Relaxed structures: Im-3m Li(110) on I-42d CuGaTe2(110)

12 cells of Li(110) on 2 of CuGaTe2(110), with [1-12] along [1-10]; the film is strained by −0.2% and −0.5% in the plane and +0.3% along its normal. The learned potential PET-MAD placed the film on the substrate, for up to three pairs of terminations. DFT then relaxed up to 6 Å on each side of the interface, with the rest of the substrate held and the rest of the film rigid, and the same atoms of each slab alone.

The interface (Cu22Ga22Li60Te44), relaxed in r2SCAN+rVV10:
148
Lattice="4.9109 6.925 0 -9.7651 6.925 0 0 0 48" pbc="T T F"
Te -5.002 6.11 7.332
Te 2.336 6.11 7.332
Te -0.088 2.702 7.615
Te -2.515 9.627 7.615
Cu -5.235 3.822 8.306
Cu 2.103 3.822 8.306
Ga -2.907 7.133 8.277
Ga 4.431 7.133 8.277
Cu -5.907 6.836 9.627
Cu 1.431 6.836 9.627
Ga -1.241 3.525 9.813
Te -6.102 9.444 9.779
Te 1.236 9.444 9.779
Ga -3.668 10.45 9.813
Te -8.438 6.148 9.871
Te -1.1 6.148 9.871
Cu 0 0.014 11.921
Te -4.848 6.083 11.862
Te 2.49 6.083 11.862
Cu -2.427 6.939 11.921
Ga -7.308 10.366 11.926
Ga 0.03 10.366 11.926
Te -0.034 2.576 11.976
Te -2.461 9.501 11.976
Cu -1.214 3.462 14.05
Te -1.235 6.019 14.001
Ga -6.096 6.925 14.05
Ga 1.242 6.925 14.05
Cu -3.641 10.387 14.05
Te -3.662 12.944 14.001
Te -3.634 2.637 14.098
Te -6.061 9.562 14.098
Te 0.035 2.637 16.123
Te -2.392 9.562 16.123
Ga 0 0 16.172
Cu -4.883 3.463 16.172
Cu 2.455 3.463 16.172
Te -4.904 6.019 16.221
Te 2.434 6.02 16.221
Ga -2.427 6.925 16.172
Te -6.117 9.482 18.245
Te 1.221 9.482 18.245
Ga -1.214 3.462 18.294
Te -8.516 6.099 18.343
Te -1.178 6.099 18.343
Cu -6.096 6.925 18.294
Cu 1.242 6.925 18.294
Ga -3.641 10.387 18.294
Cu 0 0 20.417
Ga -4.883 3.463 20.417
Ga 2.455 3.463 20.417
Te -4.847 6.099 20.368
Te 2.491 6.099 20.368
Cu -2.427 6.925 20.417
Te -0.021 2.557 20.466
Te -2.448 9.482 20.466
Cu -1.214 3.462 22.539
Te -1.235 6.019 22.49
Ga -6.096 6.925 22.539
Ga 1.242 6.925 22.539
Cu -3.641 10.387 22.539
Te -3.662 12.944 22.49
Te -3.634 2.637 22.588
Te -6.061 9.562 22.588
Te 0.053 2.627 24.593
Cu -4.859 3.522 24.65
Cu 2.431 3.525 24.595
Ga -2.422 6.912 24.643
Ga 4.838 6.931 24.595
Te -2.336 9.539 24.59
Te -4.914 6.072 24.76
Te 2.36 6.067 24.794
Te -8.455 6.031 26.635
Ga -3.672 10.232 26.732
Te -3.718 2.657 26.781
Te -1.221 5.998 26.817
Cu -6.1 7.134 26.793
Te -6.211 9.704 26.752
Ga -1.143 3.256 26.857
Cu 1.187 6.999 26.934
Cu 4.612 6.532 28.575
Li -0.283 8.144 28.845
Cu -2.806 6.283 28.899
Li -7.078 8.559 29.048
Te -0.163 2.174 29.137
Te -2.823 9.158 29.09
Ga -3.589 3.953 29.227
Te -5.585 6.025 29.18
Ga -6.032 11.306 29.303
Li -3.304 11.935 29.443
Te 1.612 6.232 29.56
Li -0.904 4.883 30.025
Li -2.569 1.92 30.701
Li 1.656 3.658 30.793
Li -1.055 10.47 30.773
Li -3.917 7.52 30.939
Li 4.194 6.465 31.068
Li -4.951 10.064 31.212
Li -3.483 4.958 31.426
Li -6.732 6.67 31.514
Li 1.27 6.284 32.483
Li -1.225 7.906 33.198
Li 1.155 2.45 33.421
Li -3.8 2.863 33.507
Li -1.149 4.482 33.455
Li -3.802 13.072 33.55
Li -6.013 4.711 33.644
Li -3.397 9.832 33.575
Li -6.305 11.418 33.551
Li -1.418 1.077 33.653
Li -5.913 8.206 33.653
Li -3.636 6.41 33.757
Li -1.214 2.842 35.946
Li -3.655 4.573 35.946
Li 1.237 4.573 35.946
Li -6.097 6.304 35.946
Li -1.205 6.304 35.946
Li 3.687 6.305 35.946
Li -8.538 8.036 35.946
Li -3.646 8.036 35.946
Li 1.246 8.036 35.946
Li -6.087 9.767 35.946
Li -1.195 9.767 35.946
Li -3.636 11.498 35.946
Li -1.222 1.114 38.366
Li -3.663 2.845 38.366
Li 1.229 2.845 38.366
Li -6.104 4.576 38.366
Li -1.212 4.576 38.366
Li -8.545 6.308 38.366
Li -3.653 6.308 38.366
Li 1.239 6.308 38.366
Li -6.095 8.039 38.366
Li -1.203 8.039 38.366
Li -3.644 9.77 38.366
Li -6.085 11.501 38.366
Li -1.225 2.847 40.731
Li -3.666 4.579 40.731
Li 1.226 4.579 40.731
Li -6.108 6.31 40.731
Li -1.216 6.31 40.731
Li 3.676 6.31 40.731
Li -8.549 8.041 40.731
Li -3.657 8.041 40.731
Li 1.235 8.041 40.731
Li -6.098 9.772 40.731
Li -1.206 9.772 40.731
Li -3.647 11.504 40.731

The strained slab of Im-3m Li(110) alone (Li60), relaxed in r2SCAN+rVV10:
60
Lattice="4.9109 6.925 0 -9.7651 6.925 0 0 0 23.04" pbc="T T F"
Li -1.227 2.87 6.737
Li -3.668 4.601 6.737
Li 1.224 4.601 6.737
Li -6.109 6.333 6.737
Li -1.217 6.333 6.737
Li 3.675 6.333 6.737
Li -8.55 8.064 6.737
Li -3.658 8.064 6.737
Li 1.234 8.064 6.737
Li -6.1 9.795 6.737
Li -1.208 9.795 6.737
Li -3.649 11.526 6.737
Li -1.223 1.137 9.101
Li -3.664 2.868 9.101
Li 1.228 2.868 9.101
Li -6.105 4.599 9.101
Li -1.213 4.599 9.101
Li -8.546 6.33 9.101
Li -3.654 6.33 9.101
Li 1.238 6.33 9.101
Li -6.096 8.062 9.101
Li -1.204 8.062 9.101
Li -3.645 9.793 9.101
Li -6.086 11.524 9.101
Li -1.214 2.864 11.517
Li -3.655 4.595 11.517
Li 1.236 4.595 11.517
Li -6.097 6.326 11.517
Li -1.205 6.326 11.517
Li 3.687 6.326 11.517
Li -8.538 8.058 11.517
Li -3.646 8.058 11.517
Li 1.246 8.058 11.517
Li -6.087 9.789 11.517
Li -1.195 9.789 11.517
Li -3.637 11.52 11.517
Li -1.222 1.136 13.937
Li -3.663 2.867 13.937
Li 1.229 2.867 13.937
Li -6.104 4.598 13.937
Li -1.212 4.598 13.937
Li -8.545 6.33 13.937
Li -3.654 6.33 13.937
Li 1.239 6.33 13.937
Li -6.095 8.061 13.937
Li -1.203 8.061 13.937
Li -3.644 9.792 13.937
Li -6.085 11.523 13.937
Li -1.225 2.869 16.303
Li -3.666 4.601 16.303
Li 1.225 4.601 16.303
Li -6.108 6.332 16.303
Li -1.216 6.332 16.303
Li 3.676 6.332 16.303
Li -8.549 8.063 16.303
Li -3.657 8.063 16.303
Li 1.235 8.063 16.303
Li -6.098 9.794 16.303
Li -1.206 9.794 16.303
Li -3.648 11.525 16.303
